Relaxed surfaces of SrSeO4 (Ia-3d)

Miller indices refer to the conventional cell with roughly a = 12.9 Å. A slab's termination, or an adsorbate's site, needn't be the most stable one. Unless it was free, the lattice is the bulk crystal's, which may come from another functional.

A (210) slab (192 O, 48 Se and 48 Sr atoms), relaxed in PBEsol with the first 116 atoms held:
288
Lattice="13.0466 0 0 0 29.1732 0 0 0 27.0693" pbc="T T F"
Se 0 8.752 11.417
Sr 6.523 8.752 11.417
Sr 0 23.339 11.417
Se 6.523 23.339 11.417
O 8.74 0.426 11.573
O 3.863 4.08 11.559
O 10.83 15.013 11.573
O 2.66 18.667 11.559
O 9.008 7.959 11.693
O 7.569 11.096 11.72
O 10.562 22.546 11.693
O 12.001 25.683 11.72
O 12.445 4.2 11.918
O 0.777 7.364 11.892
O 7.125 18.787 11.918
O 5.746 21.95 11.892
Sr 1.631 2.917 12.146
Se 4.892 2.917 12.146
Sr 8.154 2.917 12.146
Se 11.416 2.917 12.146
Sr 3.262 6.564 12.146
Se 9.785 6.564 12.146
Sr 3.262 13.857 12.146
Se 9.785 13.857 12.146
Se 1.631 17.504 12.146
Sr 4.892 17.504 12.146
Se 8.154 17.504 12.146
Sr 11.416 17.504 12.146
Sr 3.262 21.151 12.146
Se 9.785 21.151 12.146
Sr 3.262 28.444 12.146
Se 9.785 28.444 12.146
O 12.445 1.635 12.374
O 5.746 13.058 12.401
O 7.125 16.221 12.374
O 0.777 27.644 12.401
O 12.001 9.325 12.573
O 10.562 12.462 12.6
O 7.569 23.912 12.573
O 9.008 27.048 12.6
O 3.863 1.754 12.734
O 8.74 5.408 12.719
O 2.66 16.341 12.734
O 10.83 19.995 12.719
Sr 0 11.669 12.876
Se 6.523 11.669 12.876
O 0.777 14.133 12.939
Se 0 26.256 12.876
Sr 6.523 26.256 12.876
O 5.746 28.72 12.939
O 5.478 10.401 13.111
O 1.045 24.987 13.111
O 5.922 3.505 13.309
O 0.601 18.091 13.309
O 10.386 3.145 13.429
O 10.83 6.799 13.415
O 9.184 17.732 13.429
O 8.74 21.386 13.415
O 9.008 14.332 13.535
O 10.562 28.918 13.535
O 2.484 11.924 13.675
O 4.039 26.511 13.675
O 2.216 4.87 13.795
O 2.66 8.524 13.781
O 4.307 19.457 13.795
O 3.863 23.111 13.781
O 7.125 8.165 13.901
O 12.445 22.751 13.901
O 7.569 1.268 14.099
O 12.001 15.855 14.099
Sr 0 0 14.334
Se 6.523 0 14.334
O 7.301 12.123 14.271
Se 0 14.587 14.334
Sr 6.523 14.587 14.334
O 12.269 26.709 14.271
O 4.307 6.261 14.491
O 9.184 9.915 14.476
O 2.216 20.848 14.491
O 10.386 24.501 14.476
O 1.045 2.344 14.637
O 4.039 13.794 14.61
O 5.478 16.931 14.637
O 2.484 28.381 14.61
O 0.601 10.035 14.836
O 12.269 13.198 14.809
O 5.922 24.621 14.836
O 7.301 27.785 14.809
Se 3.262 5.105 15.064
Sr 9.785 5.105 15.064
Se 1.631 8.752 15.064
Sr 4.892 8.752 15.064
Se 8.154 8.752 15.064
Sr 11.416 8.752 15.064
Se 3.262 12.399 15.064
Sr 9.785 12.399 15.064
Se 3.262 19.692 15.064
Sr 9.785 19.692 15.064
Sr 1.631 23.339 15.064
Se 4.892 23.339 15.064
Sr 8.154 23.339 15.064
Se 11.416 23.339 15.064
Se 3.262 26.985 15.064
Sr 9.785 26.985 15.064
O 12.269 4.306 15.318
O 0.601 7.469 15.292
O 7.301 18.892 15.318
O 5.922 22.056 15.292
O 5.478 0.573 15.49
O 4.039 3.71 15.517
O 1.045 15.16 15.49
O 2.484 18.297 15.517
O 4.307 11.243 15.637
O 2.216 25.829 15.637
O 9.184 7.589 15.651
O 10.386 22.176 15.651
O 6.875 17.739 7.05
O 11.775 10.839 7.607
O 3.766 7.28 7.674
O 2.826 21.707 7.674
O 7.308 25.871 7.702
O 5.034 15.859 7.86
O 2.555 24.996 7.854
O 3.734 27.719 7.928
O 8.224 2.157 7.954
O 12.405 4.305 8.04
O 3.481 10.935 8.067
Se 0.226 2.875 8.314
Se 6.487 16.843 8.327
O 5.004 0.844 8.406
O 10.049 12.914 8.372
O 11.698 16.425 8.38
O 0.717 27.03 8.404
O 12.157 1.634 8.523
O 2.693 14.581 8.474
O 9.331 27.601 8.546
Sr 5.883 2.986 8.614
Sr 0.555 17.61 8.618
O 5.31 12.901 8.745
O 7.529 15.632 8.684
O 5.537 5.417 8.78
O 1.545 8.314 8.796
Sr 1.14 10.642 8.777
Se 10.906 11.555 8.811
O 0.922 20.023 8.758
O 4.879 23.058 8.793
O 2.989 17.257 8.874
Sr 4.815 25.602 8.899
Se 8.385 26.252 8.872
Se 3.646 15.771 8.995
O 9.623 25.067 8.962
Se 1.587 25.727 8.953
Se 2.967 7.464 9.058
Se 3.575 22.066 9.059
Se 4.103 28.811 9.094
Sr 10.051 0.812 9.231
O 7.945 1.947 9.228
Sr 9.904 15.347 9.199
O 9.64 10.519 9.27
Se 4.392 11.619 9.253
O 7.486 7.244 9.411
Sr 9.816 8.099 9.379
O 11.977 21.748 9.434
Sr 9.749 22.741 9.386
O 0.312 24.702 9.435
Sr 11.635 26.537 9.405
Sr 7.567 12.185 9.473
O 6.051 17.763 9.63
O 0.918 3.229 9.847
O 2.414 6.028 9.776
O 5.587 10.587 9.833
O 4.235 20.675 9.81
O 2.843 0.332 9.931
Se 6.62 5.888 9.915
Se 12.903 20.446 9.928
Sr 13.02 5.669 9.96
O 12.162 8.406 10.043
O 12.004 11.851 10.011
O 7.613 4.583 10.143
Sr 6.598 20.346 10.082
O 7.403 22.877 10.071
O 11.978 19.084 10.17
O 3.827 8.179 10.311
O 2.619 22.689 10.291
O 2.538 26.099 10.262
O 7.6 26.345 10.3
O 4.94 27.932 10.266
O 3.291 12.062 10.429
O 4.293 15.518 10.503
O 10.554 6.116 10.74
O 9.031 20.677 10.736
O 10.415 2.71 10.846
O 9.143 17.297 10.833
O 8.721 13.675 10.895
O 10.897 28.272 10.923
O 5.874 2.325 10.958
O 0.652 16.857 10.972
O 1.022 10.037 11.159
O 5.477 24.591 11.174
O 5.892 6.374 11.334
O 0.59 20.933 11.339
Se 13.03 2.913 15.78
Se 6.542 17.494 15.784
Sr 12.932 17.511 15.948
O 11.995 1.632 15.985
Sr 6.746 2.825 15.995
O 7.25 5.244 16.035
O 7.602 16.241 15.99
O 12.418 19.948 15.986
O 7.159 9.352 16.224
O 12.41 23.964 16.227
O 2.146 12.566 16.276
O 4.362 27.135 16.291
O 2.625 8.939 16.358
O 3.886 23.531 16.361
O 2.476 5.55 16.465
O 4.035 20.155 16.46
O 9.216 0.078 16.68
O 9.184 3.275 16.664
O 8.895 25.34 16.653
O 10.462 17.99 16.761
O 5.522 14.507 16.897
O 10.542 14.651 16.946
O 5.386 6.996 17.003
O 8.128 12.826 16.951
O 1.142 21.774 17.027
O 0.869 28.882 16.993
O 0.81 3.31 17.173
Sr 0.035 5.965 17.215
O 10.244 11.271 17.235
O 5.692 17.909 17.159
Sr 6.47 20.499 17.202
Se 0.176 20.468 17.35
Se 6.393 5.74 17.378
O 12.086 8.367 17.366
O 8.92 20.017 17.424
O 7.335 22.888 17.429
O 10.673 5.284 17.483
O 10.742 27.023 17.546
Sr 3.187 3.528 17.785
Sr 1.463 14.285 17.81
O 12.735 16.055 17.842
Sr 3.332 18.153 17.835
O 1.064 19.133 17.841
Sr 5.123 28.798 17.761
O 7.048 1.262 17.899
O 5.538 4.369 17.852
Se 8.272 0.105 18.043
O 3.03 1.126 18.038
O 4.887 9.474 17.999
Sr 3.075 10.794 17.957
Sr 3.373 25.319 18.022
Se 9.962 3.856 18.053
Se 8.994 11.946 18.106
Se 9.604 18.61 18.081
Se 9.577 25.902 18.11
Sr 11.506 0.447 18.174
O 3.474 15.792 18.211
O 7.382 27.884 18.236
Se 4.705 14.604 18.311
Se 11.479 14.986 18.278
Sr 8.229 15.14 18.284
Se 1.836 29.115 18.313
O 8.324 17.628 18.445
O 11.201 2.837 18.462
O 12.205 20.982 18.531
O 7.358 6.303 18.579
Sr 6.933 8.743 18.563
O 0.875 10.006 18.633
O 3.76 13.254 18.621
Sr 12.461 23.427 18.612
O 2.814 27.807 18.659
O 8.118 10.742 18.815
O 12.375 13.684 18.78
O 1.447 24.398 18.757
O 5.55 24.524 18.765
O 10.401 24.616 18.806
Se 12.828 8.756 18.869
Se 6.597 23.22 18.931
O 0.642 7.328 19.158
O 5.714 21.803 19.18
O 9.273 0.383 19.313
O 8.938 4.08 19.279
O 9.379 13.045 19.262
O 10.502 15.687 19.387
O 10.529 18.913 19.373
O 0.822 0.385 19.521
O 5.778 14.966 19.492

A (210) slab (192 O, 48 Se and 48 Sr atoms), relaxed in PBEsol with the first 112 atoms held:
288
Lattice="13.0466 0 0 0 29.1732 0 0 0 26.9285" pbc="T T F"
O 2.216 9.178 11.432
O 10.386 12.832 11.418
O 4.307 23.765 11.432
O 9.184 27.419 11.418
O 4.039 2.125 11.552
O 5.478 5.262 11.579
O 2.484 16.711 11.552
O 1.045 19.848 11.579
O 12.269 1.529 11.751
O 5.922 12.952 11.778
O 7.301 16.116 11.751
O 0.601 27.539 11.778
Se 3.262 0.729 12.006
Sr 9.785 0.729 12.006
Se 3.262 8.023 12.006
Sr 9.785 8.023 12.006
Sr 1.631 11.669 12.006
Se 4.892 11.669 12.006
Sr 8.154 11.669 12.006
Se 11.416 11.669 12.006
Se 3.262 15.316 12.006
Sr 9.785 15.316 12.006
Se 3.262 22.609 12.006
Sr 9.785 22.609 12.006
Se 1.631 26.256 12.006
Sr 4.892 26.256 12.006
Se 8.154 26.256 12.006
Sr 11.416 26.256 12.006
O 5.922 10.387 12.233
O 0.601 24.973 12.233
O 7.301 7.223 12.26
O 12.269 21.81 12.26
O 1.045 3.49 12.432
O 5.478 18.077 12.432
O 2.484 6.627 12.459
O 4.039 21.214 12.459
O 10.386 10.506 12.593
O 2.216 14.16 12.579
O 9.184 25.093 12.593
O 4.307 28.747 12.579
Sr 0 5.835 12.735
Se 6.523 5.835 12.735
Se 0 20.421 12.735
Sr 6.523 20.421 12.735
O 12.269 8.299 12.798
O 7.301 22.885 12.798
O 7.569 4.566 12.97
O 12.001 19.153 12.97
O 12.445 12.257 13.168
O 7.125 26.843 13.168
O 2.216 0.964 13.274
O 3.863 11.897 13.288
O 4.307 15.551 13.274
O 2.66 26.484 13.288
O 4.039 8.497 13.394
O 2.484 23.084 13.394
O 10.562 6.089 13.535
O 9.008 20.676 13.535
O 10.386 2.689 13.64
O 9.184 17.276 13.64
O 8.74 13.622 13.654
O 10.83 28.209 13.654
O 5.922 2.33 13.76
O 0.601 16.917 13.76
O 1.045 10.02 13.959
O 5.478 24.607 13.959
O 5.746 6.288 14.13
O 0.777 20.875 14.13
Se 0 8.752 14.194
Sr 6.523 8.752 14.194
Sr 0 23.339 14.194
Se 6.523 23.339 14.194
O 8.74 0.426 14.35
O 3.863 4.08 14.336
O 10.83 15.013 14.35
O 2.66 18.667 14.336
O 9.008 7.959 14.47
O 7.569 11.096 14.497
O 10.562 22.546 14.47
O 12.001 25.683 14.497
O 12.445 4.2 14.695
O 0.777 7.364 14.668
O 7.125 18.787 14.695
O 5.746 21.95 14.668
Sr 1.631 2.917 14.923
Se 4.892 2.917 14.923
Sr 8.154 2.917 14.923
Se 11.416 2.917 14.923
Sr 3.262 6.564 14.923
Se 9.785 6.564 14.923
Sr 3.262 13.857 14.923
Se 9.785 13.857 14.923
Se 1.631 17.504 14.923
Sr 4.892 17.504 14.923
Se 8.154 17.504 14.923
Sr 11.416 17.504 14.923
Sr 3.262 21.151 14.923
Se 9.785 21.151 14.923
Sr 3.262 28.444 14.923
Se 9.785 28.444 14.923
O 12.445 1.635 15.151
O 5.746 13.058 15.178
O 7.125 16.221 15.151
O 0.777 27.644 15.178
O 12.001 9.325 15.349
O 7.569 23.912 15.349
O 10.562 12.462 15.376
O 9.008 27.048 15.376
O 3.863 1.754 15.51
O 8.74 5.408 15.496
O 2.66 16.341 15.51
O 10.83 19.995 15.496
O 0.754 5.451 7.562
O 5.769 20.038 7.562
O 9.078 1.45 7.667
O 9.065 4.682 7.664
O 10.492 16.037 7.667
O 10.505 19.268 7.664
O 10.186 7.326 7.778
O 9.384 21.912 7.778
O 5.795 13.062 7.939
O 0.728 27.648 7.939
O 11.434 9.63 8.21
Se 6.657 11.638 8.21
O 8.136 24.216 8.21
Se 12.913 26.225 8.21
O 7.211 6.707 8.256
O 12.358 21.294 8.256
O 2.754 7.188 8.43
O 5.598 10.353 8.4
O 3.769 21.775 8.43
O 0.925 24.939 8.4
Sr 12.564 11.646 8.499
O 12.203 14.084 8.528
Sr 7.006 26.232 8.499
O 7.367 28.671 8.528
O 11.275 2.75 8.574
O 8.295 17.337 8.574
Se 1.82 5.833 8.745
Se 4.703 20.419 8.745
Sr 11.35 5.248 8.772
Se 8.093 5.401 8.77
Sr 8.22 19.835 8.772
Se 11.476 19.988 8.77
O 3.06 4.655 8.853
Se 10.561 8.429 8.935
O 3.463 19.242 8.853
Se 9.009 23.016 8.935
Se 9.998 1.775 8.963
Se 9.572 16.362 8.963
Sr 3.385 9.639 9.121
O 1.601 11 9.056
Sr 3.138 24.225 9.121
O 4.922 25.587 9.056
O 5.508 1.398 9.215
O 6.831 4.352 9.223
O 1.015 15.984 9.215
O 12.739 18.938 9.223
Sr 3.193 2.307 9.251
Sr 5.073 6.155 9.264
Sr 3.33 16.893 9.251
Sr 1.45 20.742 9.264
O 10.672 0.371 9.633
O 8.898 14.958 9.633
Se 6.369 0.053 9.711
O 7.426 11.99 9.691
Se 0.154 14.639 9.711
O 12.144 26.577 9.691
O 9.31 9.113 9.793
O 10.26 23.7 9.793
O 0.836 2.494 9.91
Sr 6.459 14.475 9.879
O 5.688 17.081 9.91
Sr 0.065 29.062 9.879
O 9.037 5.738 10.096
O 11.433 7.566 10.091
O 1.16 13.367 10.063
O 10.533 20.324 10.096
O 8.137 22.152 10.091
O 5.364 27.954 10.063
O 0.997 5.924 10.155
O 5.526 20.511 10.155
O 9.14 2.42 10.263
O 10.43 17.007 10.263
O 2.493 0.271 10.603
O 4.031 14.858 10.603
O 3.906 11.487 10.703
O 2.618 26.074 10.703
O 4.369 7.867 10.781
O 12.399 11.064 10.834
O 2.154 22.453 10.781
O 7.171 25.65 10.834
O 7.194 0.537 11.073
O 11.975 4.17 11.054
O 12.376 15.123 11.073
O 7.595 18.757 11.054
Sr 6.622 2.959 11.172
Sr 12.948 17.545 11.172
Se 13.033 2.922 11.284
Se 6.537 17.509 11.284
Se 6.51 11.664 15.645
Se 0.013 26.251 15.645
Sr 0.099 11.628 15.756
Sr 6.425 26.214 15.756
O 5.452 10.417 15.874
O 0.671 14.05 15.855
O 1.072 25.003 15.874
O 5.853 28.636 15.855
O 5.875 3.523 16.094
O 10.893 6.72 16.148
O 0.648 18.11 16.094
O 8.677 21.307 16.148
O 10.429 3.099 16.226
O 9.141 17.686 16.226
O 9.016 14.316 16.325
O 10.554 28.902 16.325
O 2.616 12.166 16.665
O 3.907 26.753 16.665
O 4.91 7.021 16.837
O 7.52 8.663 16.773
O 2.514 8.849 16.833
O 1.614 21.607 16.837
O 12.049 23.249 16.773
O 4.009 23.435 16.833
O 7.683 1.219 16.866
O 11.887 15.806 16.866
Sr 12.982 0.112 17.05
O 7.359 12.092 17.019
Sr 6.588 14.698 17.05
O 12.211 26.679 17.019
O 2.787 5.474 17.135
O 3.736 20.06 17.135
O 0.903 2.597 17.238
Se 12.892 14.534 17.217
O 5.62 17.183 17.238
Se 6.678 29.121 17.217
O 4.149 14.215 17.295
O 2.374 28.802 17.295
Sr 11.597 8.431 17.664
O 0.308 10.235 17.706
Sr 9.717 12.28 17.677
O 12.032 13.189 17.714
Sr 7.973 23.018 17.664
O 6.216 24.821 17.706
Sr 9.853 26.867 17.677
O 7.538 27.776 17.714
Sr 9.909 4.948 17.808
Sr 9.661 19.534 17.808
O 8.124 3.586 17.873
O 11.446 18.173 17.873
Se 4.037 6.157 17.994
Se 3.475 12.811 17.966
Se 2.486 20.744 17.994
Se 3.049 27.398 17.966
O 9.583 9.931 18.076
O 9.987 24.518 18.076
Se 8.343 8.754 18.184
Se 1.57 9.186 18.159
Sr 4.827 9.338 18.156
Se 11.227 23.341 18.184
Se 4.953 23.772 18.159
Sr 1.696 23.925 18.156
O 5.68 0.503 18.401
Sr 6.041 2.941 18.43
O 4.752 11.836 18.355
O 0.843 15.089 18.401
Sr 0.482 17.527 18.43
O 1.771 26.423 18.355
O 12.121 4.234 18.529
O 9.278 7.398 18.498
O 7.449 18.821 18.529
O 10.292 21.985 18.498
Se 0.133 2.948 18.719
O 4.911 4.957 18.718
O 0.688 7.88 18.673
Se 6.39 17.535 18.719
O 1.613 19.543 18.718
O 5.835 22.466 18.673
O 12.318 1.525 18.989
O 7.252 16.111 18.989
O 3.662 7.261 19.151
O 2.861 21.847 19.151
O 2.542 9.905 19.264
O 2.554 13.137 19.261
O 3.982 24.492 19.264
O 3.969 27.723 19.261
O 7.278 9.136 19.366
O 12.292 23.722 19.366

A (210) slab (192 O, 48 Se and 48 Sr atoms), relaxed in PBEsol with the first 112 atoms held:
288
Lattice="13.0466 0 0 0 29.1732 0 0 0 26.9285" pbc="T T F"
O 2.216 9.178 11.432
O 10.386 12.832 11.418
O 4.307 23.765 11.432
O 9.184 27.419 11.418
O 4.039 2.125 11.552
O 5.478 5.262 11.579
O 2.484 16.711 11.552
O 1.045 19.848 11.579
O 12.269 1.529 11.751
O 5.922 12.952 11.778
O 7.301 16.116 11.751
O 0.601 27.539 11.778
Se 3.262 0.729 12.006
Sr 9.785 0.729 12.006
Se 3.262 8.023 12.006
Sr 9.785 8.023 12.006
Sr 1.631 11.669 12.006
Se 4.892 11.669 12.006
Sr 8.154 11.669 12.006
Se 11.416 11.669 12.006
Se 3.262 15.316 12.006
Sr 9.785 15.316 12.006
Se 3.262 22.609 12.006
Sr 9.785 22.609 12.006
Se 1.631 26.256 12.006
Sr 4.892 26.256 12.006
Se 8.154 26.256 12.006
Sr 11.416 26.256 12.006
O 5.922 10.387 12.233
O 0.601 24.973 12.233
O 7.301 7.223 12.26
O 12.269 21.81 12.26
O 1.045 3.49 12.432
O 5.478 18.077 12.432
O 2.484 6.627 12.459
O 4.039 21.214 12.459
O 10.386 10.506 12.593
O 2.216 14.16 12.579
O 9.184 25.093 12.593
O 4.307 28.747 12.579
Sr 0 5.835 12.735
Se 6.523 5.835 12.735
Se 0 20.421 12.735
Sr 6.523 20.421 12.735
O 12.269 8.299 12.798
O 7.301 22.885 12.798
O 7.569 4.566 12.97
O 12.001 19.153 12.97
O 12.445 12.257 13.168
O 7.125 26.843 13.168
O 2.216 0.964 13.274
O 3.863 11.897 13.288
O 4.307 15.551 13.274
O 2.66 26.484 13.288
O 4.039 8.497 13.394
O 2.484 23.084 13.394
O 10.562 6.089 13.535
O 9.008 20.676 13.535
O 10.386 2.689 13.64
O 9.184 17.276 13.64
O 8.74 13.622 13.654
O 10.83 28.209 13.654
O 5.922 2.33 13.76
O 0.601 16.917 13.76
O 1.045 10.02 13.959
O 5.478 24.607 13.959
O 5.746 6.288 14.13
O 0.777 20.875 14.13
Se 0 8.752 14.194
Sr 6.523 8.752 14.194
Sr 0 23.339 14.194
Se 6.523 23.339 14.194
O 8.74 0.426 14.35
O 3.863 4.08 14.336
O 10.83 15.013 14.35
O 2.66 18.667 14.336
O 9.008 7.959 14.47
O 7.569 11.096 14.497
O 10.562 22.546 14.47
O 12.001 25.683 14.497
O 12.445 4.2 14.695
O 0.777 7.364 14.668
O 7.125 18.787 14.695
O 5.746 21.95 14.668
Sr 1.631 2.917 14.923
Se 4.892 2.917 14.923
Sr 8.154 2.917 14.923
Se 11.416 2.917 14.923
Sr 3.262 6.564 14.923
Se 9.785 6.564 14.923
Sr 3.262 13.857 14.923
Se 9.785 13.857 14.923
Se 1.631 17.504 14.923
Sr 4.892 17.504 14.923
Se 8.154 17.504 14.923
Sr 11.416 17.504 14.923
Sr 3.262 21.151 14.923
Se 9.785 21.151 14.923
Sr 3.262 28.444 14.923
Se 9.785 28.444 14.923
O 12.445 1.635 15.151
O 5.746 13.058 15.178
O 7.125 16.221 15.151
O 0.777 27.644 15.178
O 12.001 9.325 15.349
O 7.569 23.912 15.349
O 10.562 12.462 15.376
O 9.008 27.048 15.376
O 3.863 1.754 15.51
O 8.74 5.408 15.496
O 2.66 16.341 15.51
O 10.83 19.995 15.496
O 9.1 1.489 7.646
O 0.775 5.438 7.552
O 10.47 16.076 7.646
O 5.749 20.024 7.552
O 9.083 4.699 7.681
O 10.487 19.286 7.681
O 10.162 7.352 7.777
O 9.408 21.938 7.777
O 5.837 13.079 7.925
O 0.686 27.665 7.925
O 11.318 9.706 8.213
Se 6.705 11.66 8.207
O 8.252 24.293 8.213
Se 12.865 26.247 8.207
O 7.216 6.709 8.276
O 12.353 21.296 8.276
O 2.783 7.161 8.431
O 5.648 10.38 8.414
O 3.74 21.747 8.431
O 0.875 24.967 8.414
O 1.633 10.856 8.51
Sr 12.573 11.664 8.466
O 4.891 25.442 8.51
Sr 6.997 26.25 8.466
O 11.27 2.788 8.592
O 12.136 14.1 8.587
O 8.3 17.375 8.592
O 7.434 28.686 8.587
Se 1.831 5.818 8.743
Se 4.692 20.404 8.743
Sr 11.377 5.285 8.775
Se 8.107 5.409 8.79
Sr 8.193 19.872 8.775
Se 11.463 19.995 8.79
O 3.06 4.631 8.875
Se 10.508 8.465 8.936
O 3.463 19.218 8.875
Se 9.062 23.052 8.936
Se 9.996 1.8 8.963
Se 9.574 16.387 8.963
Sr 3.433 9.61 9.077
Sr 3.09 24.196 9.077
Sr 3.202 2.277 9.242
O 6.853 4.351 9.241
Sr 3.322 16.864 9.242
O 12.717 18.938 9.241
O 5.505 1.346 9.255
Sr 5.076 6.135 9.275
O 1.018 15.933 9.255
Sr 1.447 20.722 9.275
O 10.676 0.395 9.624
O 8.894 14.982 9.624
O 7.46 12.026 9.695
O 12.11 26.612 9.695
Se 6.392 0.016 9.754
O 9.241 9.095 9.812
Se 0.132 14.602 9.754
O 10.329 23.682 9.812
O 0.839 2.492 9.91
Sr 6.465 14.477 9.875
O 5.684 17.078 9.91
Sr 0.058 29.064 9.875
O 1.105 13.294 10.049
O 5.419 27.88 10.049
O 9.057 5.756 10.109
O 0.985 5.932 10.139
O 11.424 7.624 10.076
O 10.513 20.342 10.109
O 5.538 20.519 10.139
O 8.146 22.211 10.076
O 9.12 2.418 10.263
O 10.45 17.005 10.263
O 2.495 0.264 10.605
O 4.029 14.85 10.605
O 3.899 11.473 10.702
O 2.624 26.06 10.702
O 4.37 7.857 10.785
O 12.402 11.061 10.831
O 2.153 22.444 10.785
O 7.168 25.647 10.831
O 7.175 0.515 11.137
O 11.979 4.173 11.054
O 12.395 15.102 11.137
O 7.591 18.76 11.054
Sr 6.611 2.938 11.178
Sr 12.959 17.524 11.178
Se 13.035 2.922 11.282
Se 6.535 17.508 11.282
Se 6.512 11.665 15.646
Se 0.012 26.252 15.646
Sr 0.088 11.649 15.75
O 0.652 14.071 15.792
Sr 6.435 26.236 15.75
O 5.871 28.658 15.792
O 5.456 10.414 15.874
O 1.067 25 15.874
O 5.879 3.526 16.097
O 10.894 6.729 16.144
O 0.644 18.112 16.097
O 8.676 21.316 16.144
O 10.422 3.113 16.226
O 9.148 17.7 16.226
O 9.018 14.323 16.324
O 10.552 28.91 16.324
O 2.597 12.169 16.666
O 3.926 26.755 16.666
O 7.508 8.654 16.789
O 2.534 8.831 16.82
O 12.062 23.241 16.789
O 3.99 23.418 16.82
O 7.628 1.293 16.88
O 4.901 6.963 16.853
O 11.942 15.879 16.88
O 1.623 21.549 16.853
O 7.362 12.095 17.018
O 12.208 26.682 17.018
Sr 12.988 0.109 17.054
O 2.718 5.492 17.116
Sr 6.582 14.696 17.054
O 3.805 20.078 17.116
O 0.937 2.561 17.234
Se 12.915 14.571 17.174
O 5.586 17.147 17.234
Se 6.655 29.157 17.174
O 4.153 14.191 17.305
O 2.371 28.778 17.305
Sr 11.599 8.451 17.654
O 0.33 10.236 17.687
Sr 9.725 12.31 17.687
O 12.029 13.24 17.673
Sr 7.971 23.038 17.654
O 6.193 24.822 17.687
Sr 9.845 26.896 17.687
O 7.541 27.827 17.673
Sr 9.956 4.977 17.852
Sr 9.614 19.563 17.852
Se 3.985 6.121 17.993
Se 3.472 12.786 17.965
Se 2.539 20.708 17.993
Se 3.051 27.373 17.965
Se 1.583 9.178 18.139
O 9.583 9.955 18.054
Se 4.94 23.764 18.139
O 9.986 24.542 18.054
Se 8.355 8.769 18.186
Sr 4.853 9.301 18.154
Se 11.215 23.356 18.186
Sr 1.67 23.888 18.154
O 5.613 0.487 18.342
O 4.747 11.798 18.336
O 0.91 15.074 18.342
O 1.777 26.385 18.336
O 8.156 3.731 18.419
O 11.414 18.317 18.419
Sr 6.049 2.923 18.463
O 12.171 4.207 18.514
O 9.307 7.426 18.498
Sr 0.474 17.509 18.463
O 7.399 18.793 18.514
O 10.263 22.013 18.498
Se 0.182 2.926 18.722
O 4.795 4.88 18.716
O 0.693 7.877 18.653
Se 6.342 17.513 18.722
O 1.728 19.467 18.716
O 5.83 22.464 18.653
O 12.36 1.508 19.004
O 7.21 16.094 19.004
O 3.639 7.235 19.151
O 2.56 9.888 19.247
O 2.884 21.821 19.151
O 3.964 24.474 19.247
O 2.577 13.097 19.283
O 3.946 27.684 19.283
O 7.298 9.149 19.377
O 12.272 23.736 19.377
